Relaxed point defects in KBaTaPdO6 (Pnnm)

Each is one defect in a periodic cell, named by the atoms that it adds and removes. Nearby atoms may have rearranged, and its site needn't be the most stable one. Unless it was free, the lattice is the bulk crystal's, which may come from another functional.

One O vacancy (Ba16K16O95Pd16Ta16), relaxed in r2SCAN+rVV10:
159
Lattice="0 0 11.372 0 -9.8521 -17.058 18.8206 0 0" pbc="T T T"
O 14.128 -9.118 -15.767
O 2.29 -9.042 -15.57
O 9.43 -9.842 -14.231
O 18.799 -9.843 -14.233
Ba 4.699 -8.223 -14.186
Ta 8.288 -8.235 -14.212
K 11.899 -8.209 -14.213
Ba 16.359 -8.22 -14.213
O 2.211 -9.055 -12.84
O 7.184 -8.971 -12.809
O 14.13 -9.116 -12.652
Pd 12.78 -9.847 -11.367
O 11.679 -8.175 -11.365
O 16.529 -8.174 -11.361
K 2.489 -6.588 -11.364
Ba 6.946 -6.578 -11.369
Ta 10.565 -6.598 -11.371
Ba 14.104 -6.574 -11.365
O 4.726 -8.369 -11.334
O 14.128 -9.116 -10.08
O 9.345 -7.398 -9.983
O 18.814 -7.416 -9.954
O 16.545 -5.804 -9.959
O 7.054 -9.011 -9.852
O 2.353 -9.056 -9.82
Ta 1.165 -8.191 -8.52
Ba 4.691 -8.159 -8.495
Ta 8.268 -8.241 -8.526
K 11.894 -8.21 -8.523
Ba 16.361 -8.218 -8.519
O 2.274 -6.608 -8.516
O 7.112 -6.608 -8.52
O 14.133 -6.414 -8.529
K 0.002 -4.93 -8.518
Pd 3.37 -4.935 -8.527
K 9.409 -4.931 -8.523
Pd 12.783 -4.942 -8.527
O 4.718 -5.668 -7.238
O 14.103 -4.187 -7.243
O 2.261 -9.022 -7.122
O 7.135 -8.976 -7.101
O 9.384 -7.375 -7.105
O 18.773 -7.398 -7.125
O 16.52 -5.798 -7.075
O 11.7 -5.749 -7.052
O 7.132 -4.116 -7.053
O 14.13 -9.115 -6.968
Pd 3.372 -9.841 -5.679
Pd 12.781 -9.847 -5.682
O 4.722 -8.367 -5.672
O 11.684 -8.173 -5.681
O 16.524 -8.172 -5.677
K 2.475 -6.578 -5.669
Ba 6.963 -6.569 -5.674
Ta 10.565 -6.594 -5.689
Ba 14.104 -6.574 -5.681
Ta 17.691 -6.544 -5.683
O 9.422 -4.92 -5.693
O 18.811 -4.921 -5.691
Ta 1.144 -3.309 -5.675
Ba 4.716 -3.333 -5.709
Ba 11.869 -3.298 -5.681
K 16.336 -3.289 -5.68
O 9.365 -7.366 -4.295
O 18.793 -7.392 -4.266
O 16.532 -5.798 -4.28
O 11.691 -5.75 -4.313
O 2.271 -4.095 -4.275
O 7.146 -4.137 -4.31
O 9.441 -2.471 -4.272
O 7.114 -8.995 -4.228
O 4.716 -5.676 -4.12
O 14.104 -4.189 -4.125
O 4.685 -3.422 -2.861
Ta 1.152 -8.188 -2.835
O 2.285 -6.619 -2.82
O 7.105 -6.613 -2.833
O 14.132 -6.415 -2.836
Pd 3.37 -4.939 -2.835
Pd 6.039 -4.914 -2.84
K 9.415 -4.93 -2.842
Pd 12.783 -4.942 -2.838
Pd 15.45 -4.921 -2.836
K 18.817 -4.933 -2.837
O 11.705 -3.244 -2.84
O 16.551 -3.248 -2.837
Ba 2.393 -1.653 -2.806
K 6.998 -1.666 -2.809
Ta 17.659 -1.671 -2.837
Ba 14.124 -1.649 -2.838
O 14.103 -4.187 -1.552
O 4.72 -5.658 -1.548
O 9.398 -7.364 -1.431
O 18.768 -7.392 -1.445
O 16.524 -5.794 -1.381
O 11.698 -5.744 -1.356
O 2.288 -4.063 -1.387
O 7.134 -4.108 -1.366
O 0.042 -2.455 -1.429
O 9.445 -2.475 -1.407
O 11.698 -0.868 -1.443
Ta 17.69 -6.552 0.005
O -0.001 -4.929 0.007
O 9.411 -4.928 0.006
Ta 1.129 -3.315 0.015
Ba 4.718 -3.278 -0.004
Ta 8.258 -3.264 0.008
Ba 11.874 -3.296 0.006
K 16.332 -3.288 0.011
O 2.295 -1.688 0.01
O 7.14 -1.686 0.003
O 14.098 -1.493 0.002
Pd 6.041 -0.011 0.004
K 9.414 0 0.003
Pd 15.449 -0.019 0.006
K 18.816 0 0.009
O 4.695 -0.75 1.284
O 11.679 -5.757 1.382
O 2.287 -4.064 1.406
O 7.132 -4.109 1.374
O 0.035 -2.458 1.441
O 9.447 -2.476 1.414
O 11.706 -0.878 1.45
O 16.532 -0.836 1.483
O 4.717 -5.664 1.557
O 14.105 -4.186 1.556
Pd 6.04 -4.912 2.843
Pd 15.452 -4.92 2.848
O 4.688 -3.439 2.842
Ba 14.128 -1.651 2.848
Ta 10.542 -1.62 2.848
O 16.562 -3.251 2.864
O 11.697 -3.248 2.856
Ta 17.668 -1.666 2.852
Ba 2.468 -1.63 2.863
K 6.925 -1.639 2.859
O 11.697 -0.871 4.247
O 16.548 -0.825 4.224
O 2.292 -4.07 4.296
O 0.069 -2.427 4.263
O 9.42 -2.45 4.28
O 4.694 -0.77 4.423
Ta 8.247 -3.26 5.693
O 7.073 -1.733 5.741
O 14.099 -1.49 5.691
K 0.02 -0.003 5.695
Pd 3.428 -0.007 5.728
Pd 5.993 -0.03 5.719
K 9.39 -0.005 5.691
Pd 15.45 -0.017 5.693
O 2.372 -1.74 5.754
O 0.042 -2.452 7.125
O 11.698 -0.869 7.136
O 16.543 -0.824 7.166
Ta 10.544 -1.621 8.532
O 0.008 -0.006 8.53
O 9.405 -0.004 8.529
O 16.546 -0.824 9.906
O 4.691 -0.731 10.063
